Relaxed structures from a DFT study of these cases:
- an O vacancy with 2 N in place of 2 O beside it near the interface of amorphous Al2O3 on amorphous InGaZnO4
- an O vacancy near the interface of amorphous Al2O3 on amorphous InGaZnO4

They can include metastable forms and reference structures, such as a clean host or a free molecule. Learned potentials proposed many of the starting structures, and made any amorphous part.

A periodic cell (Al52Ga20In20N2O155Zn20, charge +4, net moment 2 μB), relaxed in r2SCAN:
269
Lattice="11 0 0 0 11 0 0 0 25.6374" pbc="T T T"
O 7.558 9.492 0.247
O 0.234 9.901 0.217
Ga 8.195 3.75 0.402
O 5.603 7.135 0.547
In 2.506 3.941 0.576
Zn 3.541 0.55 0.723
Zn 7.003 0.27 0.8
Ga 5.628 5.292 1.122
O 8.893 5.335 1.091
In 3.518 7.523 1.067
O 1.361 7.714 1.101
In 9.39 9.085 1.081
O 5.901 3.243 1.211
In 10.902 6.133 1.194
O 3.78 5.389 1.333
O 9.042 2.648 1.628
O 3.307 9.806 1.597
O 0.364 0.963 1.739
O 3.084 2.2 1.69
Zn 10.939 2.885 1.66
Zn 1.428 9.646 1.835
O 0.893 4.465 2.179
O 5.778 0.304 2.387
O 8.721 10.641 2.426
O 9.619 7.537 2.532
Ga 5.745 2.135 2.616
O 6.344 5.586 2.873
Zn 8.395 5.836 2.968
Ga 10.308 0.304 3.085
O 4.264 7.705 3.076
Ga 2.813 2.027 3.489
Zn 8.825 2.886 3.542
O 0.349 9.732 3.478
In 4.21 9.881 3.516
O 1.011 6.712 3.688
O 7.122 2.118 3.852
O 4.558 2.711 3.933
Zn 4.952 4.722 4.009
Ga 1.299 4.877 3.994
Ga 10.702 7.983 3.977
In 7.308 10.938 4.147
O 2.864 0.369 4.223
O 9.348 4.578 4.235
O 1.571 3.021 4.348
Zn 2.833 7.128 4.258
In 5.984 7.344 4.314
O 10.069 1.476 4.475
O 5.962 9.405 4.499
O 3.171 5.207 4.601
O 7.899 6.915 4.973
O 2.904 8.832 5.135
Zn 1.53 10.178 5.058
O 8.732 10.065 5.431
Ga 5.72 2.466 5.521
O 6.161 4.279 5.544
Zn 0.132 2.948 5.676
O 10.634 8.166 5.775
O 0.838 4.931 5.935
In 8.28 5.015 5.94
O 6.565 0.924 5.967
O 5.041 6.849 6.162
In 9.722 0.552 6.443
In 2.783 4.129 6.449
In 8.618 8.258 6.549
O 4.147 2.427 6.631
Zn 0.277 6.577 6.733
O 0.763 10.768 6.753
In 3.837 8.32 6.942
O 9.742 2.627 7.029
Zn 2.758 0.956 7.066
O 1.521 2.541 7.173
O 4.125 10.424 7.323
Zn 5.695 5.415 7.358
O 9.386 6.351 7.351
O 1.701 7.722 7.632
In 6.322 10.859 7.692
O 7.45 4.453 7.782
O 7.036 8.863 7.81
Ga 0.759 9.324 7.922
O 8.423 0.43 8.121
O 4.017 4.59 8.136
In 8.087 2.564 8.478
Ga 4.392 2.704 8.57
O 6.072 1.904 8.651
O 10.093 9.083 8.737
In 0.259 3.047 8.774
Zn 8.619 5.537 8.967
O 3.287 1.186 9.117
O 4.184 8.344 9.056
Ga 3.842 10.245 9.233
O 5.962 6.105 9.317
O 1.922 9.789 9.369
O 9.453 3.827 9.609
Zn 2.184 7.675 9.593
In 6.296 8.168 9.625
O 10.879 1.216 9.727
O 5.636 10.446 9.893
O 1.717 3.905 9.984
In 9.335 10.884 9.951
Zn 1.606 0.551 10.11
Ga 4.501 5.272 10.074
O 8.296 7.03 10.24
Ga 9.94 7.907 10.241
O 4.522 3.407 10.385
O 0.454 6.947 10.422
Zn 6.1 1.377 10.567
O 8.057 1.483 10.574
O 3.135 6.422 10.712
Ga 2.875 2.985 11.184
O 9.667 9.378 11.399
Zn 7.238 5.875 11.514
In 9.286 2.788 11.583
In 1.235 5.351 11.554
O 2.225 1.368 11.717
O 3.458 9.363 11.798
O 5.334 5.85 11.909
Ga 4.24 7.49 11.894
O 5.949 8.444 11.875
O 0.015 3.638 12.176
Zn 5.068 10.407 12.213
O 5.246 1.334 12.274
O 8.201 4.475 12.34
O 2.783 4.191 12.555
O 10.173 1.061 12.794
Ga 1.001 1.264 13.053
Ga 9.941 9.08 13.19
Zn 4.327 4.899 13.325
Ga 2.381 9.119 13.291
O 0.638 8.287 13.408
O 3.291 7.333 13.451
O 8.428 7.818 13.492
Ga 6.676 8.515 13.612
Ga 5.976 2.091 13.736
O 0.602 5.593 13.664
O 7.825 2.224 13.839
Al 0.117 3.953 13.893
O 1.571 10.736 13.906
Al 7.924 4.042 14.017
O 6.394 10.291 13.959
O 5.96 3.955 14.143
O 1.03 2.531 14.383
Al 0.759 6.99 14.638
In 9.36 1.036 14.748
O 9.655 9.966 14.762
O 9.6 3.816 14.899
O 7.665 5.533 14.998
O 5.759 7.693 15.027
Al 8.611 6.994 15.071
O 3.191 9.207 15.106
Al 3.789 7.475 15.234
O 4.215 5.646 15.268
O 5.32 1.409 15.363
Al 5.934 5.274 15.571
O 10.284 7.264 15.577
Al 1.986 10.386 15.607
Al 6.264 10.916 15.603
O 2.078 6.729 15.741
O 3.117 3.346 15.851
Al 1.536 2.443 16.103
Al 2.625 5.039 16.085
O 7.835 0.531 16.209
O 8.184 8.287 16.243
O 2.338 0.906 16.346
Al 9.925 8.953 16.252
O 0.808 4.199 16.398
O 0.62 9.564 16.442
O 10.597 1.754 16.487
Al 4.55 2.577 16.468
Al 10.124 3.46 16.595
Al 6.518 8.062 16.797
O 5.645 9.745 16.772
O 5.638 3.918 16.857
O 6.388 6.289 17.069
O 4.035 7.659 17.265
O 8.236 3.099 17.385
Al 7.947 1.264 17.774
Al 4.279 9.298 17.764
O 2.805 10.115 17.847
O 2.7 5.2 17.886
O 4.269 1.808 18.01
O 1.617 2.461 18.123
Al 6.293 4.922 18.111
Al 1.12 9.495 18.137
Al 2.655 0.944 18.228
N 8.004 4.108 18.29
Al 2.869 6.87 18.33
O 10.424 3.444 18.446
Al 1.224 4.276 18.444
O 10.143 8.983 18.443
O 6.532 0.665 18.607
O 6.829 8.473 18.595
Al 10.957 1.72 18.673
O 0.064 5.684 18.692
O 1.441 7.849 18.69
O 9.326 0.814 18.763
O 0.833 0.093 18.89
Al 9.557 4.859 19.236
Al 10.659 7.326 19.163
O 8.878 6.589 19.303
Al 6.437 10.085 19.483
Al 5.058 1.449 19.555
O 4.694 9.304 19.567
Al 9.508 10.256 19.604
Al 7.344 7.224 19.725
N 6.184 5.654 19.809
O 3.304 0.786 20.018
O 3.753 6.654 19.969
O 1.811 4.316 20.289
O 7.962 10.017 20.403
O 0.443 1.877 20.481
O 5.978 2.723 20.498
Al 4.872 7.847 20.708
Al 0.971 0.154 20.771
O 5.615 0.212 20.822
O 10.862 7.386 20.924
O 2.012 9.636 20.872
O 9.689 4.567 20.957
Al 5.875 4.378 21.146
Al 2.909 5.492 21.061
Al 3.752 10.331 21.08
O 10.414 10.298 21.075
O 6.623 8.045 21.219
Al 1.269 3.048 21.44
O 4.197 4.468 21.747
Al 1.274 8.212 21.708
Al 10.975 5.744 21.82
Al 6.575 1.523 21.891
O 1.815 6.484 22.01
O 4.014 8.641 21.963
Al 7.557 9.475 22.056
O 8.194 2.283 22.296
O 7.089 4.838 22.371
O 2.559 2.425 22.535
Al 8.774 4.189 22.453
O 0.96 0.36 22.567
O 0.52 4.117 22.625
O 3.86 0.033 22.816
Al 10.499 10.248 22.913
O 6.862 10.923 22.922
Al 4.005 3.254 23.041
O 9.669 5.944 23.029
O 8.99 9.045 22.97
O 5.553 2.381 23.118
O 4.954 6.481 23.328
O 0.591 8.799 23.262
Al 2.395 0.829 23.357
Al 4.123 7.972 23.598
Al 6.469 5.805 23.766
Al 9.212 7.447 23.796
Al 5.302 10.819 23.839
Al 8.746 1.794 23.93
O 9.956 0.53 24.195
O 9.325 3.563 24.157
O 7.506 7.18 24.211
Al 0.106 3.951 24.331
O 5.332 9.115 24.298
O 2.765 8.057 24.675
O 4.004 3.416 24.768
O 2.12 0.524 25.016
Al 0.985 8.369 25.009
Al 5.7 2.651 25.067
O 6.591 4.605 25.085
O 7.493 1.981 25.178
O 0.965 5.173 25.22
O 10.211 7.636 25.241
O 5.213 0.825 25.29
O 0.549 2.573 25.328
Al 6.537 8.25 25.258
Al 0.416 0.738 25.538

A periodic cell (Al52Ga20In20N2O155Zn20, charge +3, net moment 1 μB), relaxed in r2SCAN:
269
Lattice="11 0 0 0 11 0 0 0 25.6374" pbc="T T T"
O 7.555 9.455 0.243
O 0.249 9.893 0.259
Ga 8.26 3.759 0.361
In 2.555 3.92 0.541
O 5.616 7.136 0.556
Zn 3.538 0.509 0.729
Zn 6.998 0.226 0.805
Ga 5.663 5.277 1.11
O 8.94 5.344 1.085
In 3.535 7.49 1.107
O 1.368 7.704 1.143
In 9.393 9.068 1.076
O 5.885 3.208 1.216
In 10.934 6.123 1.177
O 3.813 5.357 1.358
O 9.079 2.669 1.62
O 3.315 9.785 1.634
O 0.378 0.967 1.748
O 3.089 2.176 1.679
Zn 10.98 2.891 1.654
Zn 1.437 9.625 1.866
O 0.927 4.472 2.179
O 5.794 0.278 2.418
O 8.725 10.633 2.422
O 9.622 7.537 2.547
Ga 5.763 2.113 2.624
O 6.372 5.571 2.871
Zn 8.42 5.83 2.955
Ga 10.31 0.304 3.077
O 4.281 7.682 3.108
Ga 2.821 2.018 3.477
Zn 8.832 2.888 3.523
O 0.348 9.736 3.497
In 4.229 9.87 3.539
O 1.017 6.713 3.73
O 7.14 2.108 3.858
O 4.566 2.7 3.932
Zn 4.962 4.709 3.986
Ga 1.318 4.873 3.988
Ga 10.702 7.985 3.988
O 2.882 0.369 4.234
O 9.355 4.572 4.239
In 7.314 10.923 4.151
O 1.586 3.014 4.345
Zn 2.839 7.123 4.283
In 5.998 7.322 4.336
O 10.073 1.474 4.471
O 5.976 9.383 4.524
O 3.187 5.199 4.607
O 7.91 6.909 4.996
O 2.913 8.833 5.145
Zn 1.541 10.185 5.054
O 8.736 10.061 5.439
Ga 5.711 2.459 5.527
O 6.161 4.268 5.548
Zn 0.127 2.947 5.659
O 10.639 8.174 5.79
O 0.845 4.916 5.931
In 8.282 5.001 5.941
O 6.536 0.906 5.96
O 5.053 6.835 6.193
In 9.722 0.558 6.439
In 2.785 4.112 6.444
O 4.143 2.421 6.646
In 8.625 8.255 6.569
Zn 0.285 6.563 6.715
O 0.762 10.769 6.743
O 9.725 2.638 7.014
In 3.838 8.306 6.955
Zn 2.752 0.94 7.07
O 1.514 2.525 7.161
O 9.407 6.334 7.341
O 4.115 10.407 7.332
Zn 5.699 5.397 7.383
O 1.702 7.713 7.614
In 6.309 10.849 7.691
O 7.452 4.471 7.797
O 7.026 8.848 7.807
Ga 0.74 9.309 7.888
O 8.404 0.438 8.103
O 4.005 4.591 8.141
In 8.072 2.569 8.483
Ga 4.373 2.693 8.591
O 6.059 1.909 8.661
O 10.07 9.08 8.704
In 0.248 3.03 8.758
Zn 8.679 5.529 8.966
O 3.277 1.16 9.119
O 4.186 8.322 9.07
Ga 3.837 10.223 9.246
O 1.905 9.763 9.348
O 5.946 6.063 9.397
O 9.458 3.811 9.605
Zn 2.126 7.679 9.581
In 6.296 8.159 9.632
O 10.881 1.181 9.667
O 5.646 10.433 9.865
In 9.318 10.889 9.928
O 1.696 3.897 9.966
Zn 1.595 0.52 10.102
Ga 4.412 5.265 10.076
O 8.263 7.038 10.198
Ga 9.896 7.919 10.228
O 4.463 3.403 10.395
O 0.392 6.931 10.368
Zn 6.098 1.337 10.57
O 8.05 1.483 10.558
O 3.055 6.431 10.699
Ga 2.821 2.976 11.201
Zn 7.09 5.765 11.339
O 9.635 9.395 11.375
In 1.169 5.345 11.518
In 9.258 2.78 11.609
O 2.169 1.353 11.711
O 3.424 9.395 11.779
O 5.225 5.85 11.906
Ga 4.181 7.5 11.873
O 5.904 8.427 11.864
O 10.994 3.631 12.174
O 8.111 4.462 12.24
O 5.213 1.338 12.256
Zn 5.017 10.416 12.274
O 2.715 4.192 12.559
O 10.117 1.016 12.793
Ga 0.944 1.239 13.052
Ga 9.909 9.174 13.185
Zn 4.254 4.903 13.339
Ga 2.355 9.159 13.296
O 3.246 7.381 13.44
O 0.597 8.349 13.379
O 8.42 7.899 13.498
O 0.548 5.648 13.585
Ga 6.642 8.477 13.586
Ga 5.914 2.15 13.71
O 7.766 2.241 13.8
Al 0.129 3.989 13.905
Al 7.869 4.086 13.946
O 6.295 10.242 13.944
O 1.58 10.759 13.939
O 5.922 4.005 14.066
O 0.972 2.505 14.354
Al 0.718 7.027 14.583
In 9.297 1.108 14.78
O 9.549 3.828 14.752
O 9.643 10.034 14.778
O 7.625 5.596 14.907
O 5.776 7.59 15.039
Al 8.587 7.04 15.06
O 3.191 9.232 15.103
Al 3.713 7.489 15.239
O 5.241 1.429 15.316
O 4.149 5.684 15.252
Al 5.902 5.408 15.543
O 10.261 7.297 15.551
Al 6.183 10.931 15.567
O 2.021 6.769 15.706
Al 1.999 10.412 15.659
O 3.036 3.378 15.824
Al 1.441 2.504 16.078
Al 2.525 5.066 16.059
O 7.739 0.53 16.205
O 0.703 4.281 16.179
Al 9.929 8.983 16.234
O 8.173 8.332 16.257
O 2.263 0.974 16.357
Al 4.485 2.619 16.43
O 10.514 1.86 16.502
Al 10.014 3.596 16.52
O 0.61 9.584 16.456
O 5.536 4.009 16.699
O 5.593 9.717 16.697
Al 6.473 8.099 16.758
N 8.17 3.8 17.142
O 6.611 6.28 17.177
O 4.077 7.653 17.257
O 2.701 5.207 17.848
Al 4.284 9.31 17.788
O 2.809 10.146 17.772
Al 7.8 1.032 17.872
Al 6.604 4.518 17.949
O 4.287 1.84 17.992
O 7.572 2.821 17.95
O 1.541 2.56 18.086
Al 2.621 0.995 18.207
Al 1.122 9.521 18.162
O 10.206 3.494 18.407
Al 2.963 6.845 18.374
O 10.244 8.981 18.527
Al 10.848 1.766 18.589
O 1.517 7.841 18.632
O 6.762 8.383 18.614
O 6.415 0.346 18.683
O 9.3 0.709 18.722
Al 1.472 4.247 18.702
O 0.863 0.189 18.822
O 9.122 6.526 18.89
Al 7.37 6.752 18.871
O 0.365 5.572 19.148
Al 10.826 7.31 19.217
Al 9.714 4.892 19.337
Al 5.083 1.345 19.547
N 6.682 5.239 19.595
O 4.555 9.248 19.609
Al 9.488 10.197 19.646
Al 6.382 9.819 19.755
O 3.302 0.829 19.976
O 3.8 6.579 19.988
O 0.418 1.951 20.424
O 2.14 4.098 20.375
O 6.028 2.561 20.535
O 7.987 10.001 20.483
Al 0.932 0.218 20.716
Al 4.761 7.844 20.8
O 1.973 9.717 20.779
O 5.535 0.122 20.921
Al 6.098 4.304 20.99
O 9.682 4.633 21.026
O 10.973 7.452 20.986
Al 3.698 10.382 21.031
Al 3.067 5.406 21.136
O 10.409 10.375 21.085
O 6.315 8.423 21.355
Al 1.342 2.958 21.498
O 4.432 4.439 21.749
Al 0.041 5.767 21.848
Al 1.539 8.2 21.753
Al 6.615 1.457 21.901
O 1.849 6.34 22.01
O 3.587 8.41 21.994
Al 7.571 9.459 22.13
O 8.234 2.265 22.318
O 7.122 4.776 22.416
O 0.977 0.456 22.521
Al 8.802 4.16 22.492
O 2.664 2.403 22.58
O 0.529 4.044 22.613
O 3.826 10.914 22.821
Al 10.562 10.234 22.887
Al 4.139 3.225 23.015
O 9.054 9.023 22.992
O 6.945 10.937 22.99
O 9.767 5.917 23.111
O 5.584 2.217 23.181
O 0.733 8.851 23.272
Al 2.421 0.804 23.363
O 4.969 6.478 23.366
Al 4.099 7.941 23.635
Al 6.485 5.768 23.751
Al 9.242 7.426 23.805
Al 5.321 10.833 23.806
Al 8.75 1.734 23.941
O 10.002 0.506 24.209
O 9.344 3.529 24.205
O 7.523 7.162 24.184
O 5.336 9.105 24.239
Al 0.136 3.936 24.323
O 4.084 3.423 24.751
O 2.788 8.018 24.76
O 2.125 0.48 25.016
Al 1.014 8.383 25.032
Al 5.722 2.577 25.099
O 6.648 4.615 25.125
O 7.513 1.94 25.208
O 1.009 5.152 25.213
O 10.249 7.644 25.242
Al 6.53 8.229 25.218
O 5.215 0.761 25.324
O 0.597 2.564 25.332
Al 0.428 0.727 25.544

A periodic cell (Al52Ga20In20N2O155Zn20, charge +2), relaxed in r2SCAN:
269
Lattice="11 0 0 0 11 0 0 0 25.6374" pbc="T T T"
O 7.58 9.478 0.238
O 0.27 9.892 0.205
Ga 8.265 3.75 0.348
In 2.538 3.939 0.546
O 5.688 7.153 0.642
Zn 3.528 0.546 0.7
Zn 6.978 0.243 0.754
In 3.576 7.526 1.021
Ga 5.66 5.276 1.113
O 8.953 5.318 1.104
O 1.408 7.701 1.081
In 9.415 9.078 1.057
O 5.838 3.203 1.199
In 10.941 6.132 1.186
O 3.809 5.392 1.311
O 9.056 2.645 1.614
Zn 10.962 2.87 1.64
O 3.329 9.803 1.586
O 0.375 0.944 1.725
O 3.058 2.189 1.679
Zn 1.45 9.625 1.821
O 0.915 4.447 2.185
O 5.81 0.28 2.391
O 8.759 10.604 2.449
O 9.636 7.534 2.529
Ga 5.776 2.112 2.612
O 6.368 5.541 2.881
Zn 8.425 5.815 2.961
Ga 10.339 0.29 3.084
O 4.276 7.697 3.065
Ga 2.821 2.017 3.477
Zn 8.845 2.873 3.523
O 0.384 9.718 3.479
In 4.237 9.87 3.499
O 1.024 6.702 3.679
O 7.147 2.101 3.851
O 4.573 2.683 3.925
Zn 4.964 4.694 4.002
Ga 1.318 4.865 3.987
Ga 10.717 7.977 3.97
In 7.333 10.917 4.138
O 2.881 0.354 4.2
Zn 2.847 7.119 4.235
O 9.355 4.556 4.253
In 5.994 7.32 4.294
O 1.605 3.011 4.38
O 10.095 1.464 4.478
O 5.986 9.381 4.489
O 3.186 5.197 4.592
O 7.902 6.892 4.981
O 2.918 8.818 5.126
Zn 1.557 10.174 5.056
Ga 5.707 2.443 5.527
O 8.739 10.067 5.459
O 6.159 4.251 5.554
Zn 0.125 2.958 5.681
O 10.627 8.146 5.767
O 0.844 4.933 5.925
O 6.548 0.897 5.955
In 8.276 4.991 5.953
O 5.043 6.84 6.148
In 2.782 4.11 6.44
In 9.732 0.559 6.461
O 4.135 2.405 6.634
In 8.617 8.244 6.551
Zn 0.272 6.568 6.738
O 0.777 10.759 6.747
In 3.844 8.313 6.936
O 9.72 2.642 7.027
Zn 2.736 0.954 7.089
O 1.502 2.547 7.194
O 4.108 10.418 7.315
Zn 5.679 5.416 7.364
O 9.385 6.335 7.367
O 1.696 7.721 7.63
In 6.325 10.85 7.692
O 7.438 4.452 7.798
O 7.033 8.846 7.804
Ga 0.762 9.327 7.934
O 8.419 0.434 8.132
O 4.005 4.578 8.123
In 8.076 2.565 8.507
Ga 4.389 2.71 8.581
O 6.064 1.904 8.666
O 10.091 9.081 8.733
In 0.241 3.054 8.803
Zn 8.591 5.536 8.992
O 4.177 8.343 9.049
O 3.293 1.178 9.123
Ga 3.845 10.238 9.229
O 5.939 6.127 9.293
O 1.923 9.781 9.379
O 10.902 1.166 9.638
O 9.433 3.821 9.641
Zn 2.182 7.654 9.587
In 6.287 8.181 9.638
O 5.658 10.435 9.837
O 1.69 3.92 10.007
In 9.333 10.901 9.973
Zn 1.618 0.546 10.123
Ga 4.523 5.287 10.119
Ga 9.937 7.914 10.242
O 8.287 7.041 10.255
O 4.505 3.421 10.389
O 0.444 6.941 10.418
Zn 6.091 1.321 10.587
O 8.047 1.491 10.584
O 3.138 6.435 10.721
Ga 2.862 3.013 11.204
O 9.654 9.383 11.395
In 1.201 5.353 11.593
Zn 7.263 5.977 11.626
O 2.196 1.397 11.716
In 9.22 2.809 11.665
O 3.444 9.393 11.811
O 5.338 5.866 11.918
Ga 4.234 7.509 11.911
O 5.933 8.468 11.889
O 10.977 3.645 12.219
O 5.217 1.356 12.29
O 8.164 4.511 12.381
Zn 4.975 10.448 12.378
O 2.787 4.23 12.559
O 10.131 1.058 12.781
Ga 0.956 1.284 13.048
Ga 9.903 9.1 13.2
Ga 2.336 9.109 13.288
Zn 4.321 4.932 13.372
O 3.26 7.337 13.442
O 0.594 8.289 13.393
O 8.38 7.832 13.476
Ga 6.635 8.556 13.649
O 0.544 5.613 13.663
Ga 5.938 2.108 13.776
O 7.794 2.232 13.791
O 1.542 10.744 13.871
Al 0.08 3.969 13.962
O 6.323 10.337 14.002
Al 7.873 4.06 14.061
O 5.93 3.958 14.191
O 1.024 2.539 14.365
Al 0.701 7.006 14.647
In 9.32 1.066 14.775
O 9.606 9.994 14.751
O 9.535 3.816 14.892
O 7.604 5.573 14.995
O 5.703 7.741 15.026
Al 8.561 7.019 15.079
O 3.154 9.221 15.071
O 4.182 5.664 15.273
Al 3.757 7.49 15.255
O 5.301 1.461 15.42
O 10.232 7.296 15.575
Al 1.963 10.41 15.583
Al 5.898 5.311 15.664
O 2.035 6.733 15.714
Al 6.233 10.959 15.673
O 3.08 3.355 15.862
Al 1.469 2.453 16.111
Al 2.564 5.039 16.082
O 7.812 0.548 16.245
O 8.141 8.35 16.195
O 2.299 0.919 16.329
O 0.724 4.196 16.332
Al 9.877 8.992 16.274
O 10.567 1.774 16.442
O 0.584 9.593 16.381
Al 4.539 2.664 16.532
Al 9.978 3.459 16.646
Al 6.524 8.119 16.84
O 5.597 9.754 16.796
O 5.581 4.025 16.955
O 6.352 6.381 17.076
O 8.223 3.099 17.323
O 3.94 7.66 17.253
Al 7.931 1.371 17.805
Al 4.241 9.274 17.794
O 2.775 10.108 17.809
O 2.608 5.191 17.864
O 4.229 1.823 18.035
O 1.588 2.456 18.112
Al 1.07 9.507 18.072
Al 2.632 0.933 18.21
Al 6.374 5.048 18.206
Al 2.757 6.864 18.314
N 7.967 4.182 18.377
O 10.092 9.023 18.374
O 10.421 3.425 18.469
Al 1.155 4.268 18.457
O 6.515 0.701 18.621
O 1.332 7.863 18.584
O 6.931 8.549 18.601
Al 10.944 1.724 18.712
O 0.018 5.667 18.685
O 9.326 0.839 18.759
O 0.828 0.083 18.866
Al 10.625 7.318 19.146
Al 9.468 4.846 19.224
O 8.916 6.655 19.353
O 4.727 9.24 19.549
Al 6.456 10.099 19.497
Al 5.036 1.456 19.57
Al 9.508 10.283 19.583
Al 7.378 7.257 19.76
N 6.045 5.928 19.859
O 3.273 0.697 20.015
O 3.45 6.72 19.963
O 1.765 4.285 20.303
O 7.984 10.129 20.429
O 0.469 1.825 20.493
O 5.893 2.755 20.547
Al 4.953 7.57 20.56
Al 1.054 0.098 20.735
O 5.604 0.208 20.826
O 10.923 7.347 20.906
O 2.056 9.548 20.878
Al 5.892 4.511 21.035
O 9.706 4.573 20.964
Al 3.806 10.177 21.038
O 10.468 10.256 21.031
Al 2.847 5.48 21.053
O 6.699 8.113 21.245
Al 1.282 2.998 21.448
O 4.205 4.531 21.739
Al 1.322 8.131 21.709
Al 10.979 5.698 21.806
Al 6.558 1.546 21.872
O 4.123 8.457 21.88
Al 7.587 9.493 22.042
O 1.778 6.395 22.117
O 8.196 2.28 22.289
Al 8.767 4.15 22.417
O 7.088 4.81 22.369
O 1.006 0.319 22.539
O 2.623 2.394 22.506
O 0.502 4.031 22.637
O 3.875 10.902 22.796
Al 10.54 10.221 22.862
O 6.895 10.942 22.93
Al 4.047 3.283 23.003
O 9.024 9.048 22.968
O 9.71 5.916 23.058
O 5.55 2.334 23.153
O 0.616 8.768 23.249
Al 2.452 0.786 23.308
O 4.978 6.405 23.539
Al 4.176 7.927 23.552
Al 6.533 5.763 23.779
Al 9.256 7.441 23.776
Al 5.327 10.783 23.811
Al 8.729 1.745 23.911
O 9.985 0.518 24.165
O 9.306 3.537 24.179
O 7.562 7.146 24.229
Al 0.097 3.935 24.328
O 5.376 9.08 24.279
O 2.813 8.071 24.65
O 4.02 3.415 24.747
O 2.138 0.534 24.978
Al 1.026 8.36 24.983
Al 5.693 2.602 25.061
O 6.664 4.588 25.13
O 7.494 1.933 25.183
O 0.978 5.146 25.221
O 10.244 7.631 25.239
Al 6.571 8.217 25.245
O 5.206 0.775 25.284
O 0.545 2.562 25.332
Al 0.432 0.728 25.502
